Relaxed structures: P4/nmm Ta2Se(001) on P63mc AlN(10-10)

4 cells of Ta2Se(001) on 3 of AlN(10-10), with [110] along [0001]; the film is strained by +4.4% and −2.3% in the plane and −0.1% along its normal. The learned potential PET-MAD placed the film on the substrate, for up to three pairs of terminations. DFT then relaxed up to 6 Å on each side of the interface, with the rest of the substrate held and the rest of the film rigid, and the same atoms of each slab alone.

The interface (42 Al, 42 N, 16 Se and 32 Ta atoms), relaxed in r2SCAN+rVV10:
132
Lattice="0 4.9718 0 -9.3047 0 0 0 0 50.4" pbc="T T F"
N -6.205 3.088 6.915
N -3.103 3.088 6.915
N -0.002 3.088 6.915
Al -6.206 4.838 7.111
Al -3.104 4.838 7.111
Al -0.003 4.838 7.111
N -7.756 0.605 7.744
N -4.655 0.605 7.744
N -1.553 0.605 7.744
Al -7.755 2.504 7.681
Al -4.653 2.504 7.681
Al -1.552 2.504 7.681
N -7.755 3.065 9.555
N -4.654 3.065 9.555
N -1.552 3.065 9.555
Al -7.755 4.949 9.591
Al -4.654 4.949 9.591
Al -1.552 4.949 9.591
N -6.205 0.586 10.441
N -3.103 0.586 10.441
N -0.002 0.586 10.441
Al -6.204 2.49 10.437
Al -3.103 2.49 10.437
Al -0.001 2.49 10.437
N -6.203 3.066 12.235
N -3.102 3.066 12.235
N 0 3.066 12.235
Al -6.203 4.963 12.235
Al -3.102 4.963 12.235
Al 0 4.963 12.235
N -7.754 0.58 13.131
N -4.652 0.58 13.131
N -1.551 0.58 13.131
Al -7.754 2.478 13.131
Al -4.652 2.478 13.131
Al -1.551 2.478 13.131
N -7.754 3.066 14.921
N -4.652 3.066 14.921
N -1.551 3.066 14.921
Al -7.754 4.963 14.921
Al -4.652 4.963 14.921
Al -1.551 4.963 14.921
N -6.203 0.58 15.817
N -3.102 0.58 15.817
N 0 0.58 15.817
Al -6.203 2.478 15.817
Al -3.102 2.478 15.817
Al 0 2.478 15.817
N -6.203 3.066 17.608
N -3.102 3.066 17.608
N 0 3.066 17.608
Al -6.203 4.963 17.608
Al -3.102 4.963 17.608
Al 0 4.963 17.608
N -7.754 0.58 18.503
N -4.652 0.58 18.503
N -1.551 0.58 18.503
Al -7.754 2.478 18.503
Al -4.652 2.478 18.503
Al -1.551 2.478 18.503
N -7.763 3.069 20.301
N -4.652 3.068 20.297
N -1.541 3.069 20.301
Al -7.759 4.971 20.302
Al -4.652 4.971 20.299
Al -1.545 4.971 20.302
N -6.207 0.581 21.172
N -3.098 0.581 21.172
N 0 0.575 21.196
Al -6.21 2.466 21.153
Al -3.094 2.466 21.153
Al 0 2.464 21.188
Al -6.214 0.02 23.019
Al -3.09 0.02 23.018
N -6.21 3.096 22.976
N -3.095 3.096 22.975
N 0 3.083 23.036
Al 0 0.015 23.052
Al -4.652 2.386 23.624
Al -7.739 2.379 23.726
Al -1.566 2.379 23.725
N -7.747 0.599 23.824
N -4.652 0.621 23.763
N -1.558 0.6 23.823
Se -6.995 2.757 26.422
Se -2.328 2.756 26.422
Se -4.661 0.234 26.506
Se -0.009 0.264 26.524
Ta -6.975 0.249 27.677
Ta -2.347 0.248 27.677
Ta -4.661 2.72 27.67
Ta -0.009 2.741 27.683
Ta -4.662 0.242 29.307
Ta -0.009 0.25 29.306
Ta -6.989 2.733 29.288
Ta -2.334 2.733 29.288
Ta -6.988 0.246 30.799
Ta -2.335 0.246 30.799
Ta -4.662 2.732 30.799
Ta -0.009 2.732 30.799
Ta -4.661 0.246 32.414
Ta -0.009 0.246 32.414
Ta -6.987 2.732 32.414
Ta -2.335 2.732 32.414
Se -6.989 0.242 33.623
Se -2.337 0.242 33.623
Se -4.663 2.728 33.623
Se -0.011 2.728 33.623
Se -4.662 0.243 36.42
Se -0.009 0.243 36.42
Se -6.988 2.729 36.42
Se -2.336 2.729 36.42
Ta -6.986 0.247 37.629
Ta -2.333 0.247 37.629
Ta -4.659 2.733 37.629
Ta -0.007 2.733 37.629
Ta -4.661 0.247 39.243
Ta -0.008 0.247 39.243
Ta -6.987 2.733 39.243
Ta -2.334 2.733 39.243
Ta -6.987 0.247 40.759
Ta -2.335 0.247 40.759
Ta -4.661 2.733 40.759
Ta -0.008 2.733 40.759
Ta -4.664 0.242 42.348
Ta -0.011 0.242 42.348
Ta -6.99 2.728 42.348
Ta -2.338 2.728 42.348
Se -6.991 0.246 43.552
Se -2.339 0.246 43.552
Se -4.665 2.732 43.552
Se -0.012 2.732 43.552

The strained slab of P4/nmm Ta2Se(001) alone (16 Se and 32 Ta atoms), relaxed in r2SCAN+rVV10:
48
Lattice="0 4.9718 0 -9.3047 0 0 0 0 30.24" pbc="T T F"
Se -4.66 0.231 6.585
Se -0.008 0.23 6.585
Se -6.987 2.716 6.585
Se -2.334 2.717 6.585
Ta -6.986 0.23 7.79
Ta -2.334 0.231 7.79
Ta -4.66 2.717 7.79
Ta -0.008 2.716 7.79
Ta -4.66 0.23 9.398
Ta -0.008 0.23 9.398
Ta -6.987 2.716 9.398
Ta -2.334 2.716 9.398
Ta -6.987 0.23 10.899
Ta -2.334 0.23 10.899
Ta -4.661 2.716 10.899
Ta -0.008 2.716 10.899
Ta -4.66 0.231 12.514
Ta -0.008 0.231 12.514
Ta -6.986 2.716 12.514
Ta -2.334 2.716 12.514
Se -6.988 0.226 13.723
Se -2.336 0.226 13.723
Se -4.662 2.712 13.723
Se -0.01 2.712 13.723
Se -4.661 0.227 16.52
Se -0.008 0.227 16.52
Se -6.987 2.713 16.52
Se -2.335 2.713 16.52
Ta -6.985 0.231 17.729
Ta -2.332 0.231 17.729
Ta -4.658 2.717 17.729
Ta -0.006 2.717 17.729
Ta -4.66 0.231 19.343
Ta -0.007 0.231 19.343
Ta -6.986 2.717 19.343
Ta -2.333 2.717 19.343
Ta -6.986 0.231 20.86
Ta -2.334 0.231 20.86
Ta -4.66 2.717 20.86
Ta -0.007 2.717 20.86
Ta -4.663 0.226 22.448
Ta -0.011 0.226 22.448
Ta -6.989 2.712 22.448
Ta -2.337 2.712 22.448
Se -6.99 0.23 23.652
Se -2.338 0.23 23.652
Se -4.664 2.716 23.652
Se -0.011 2.716 23.652
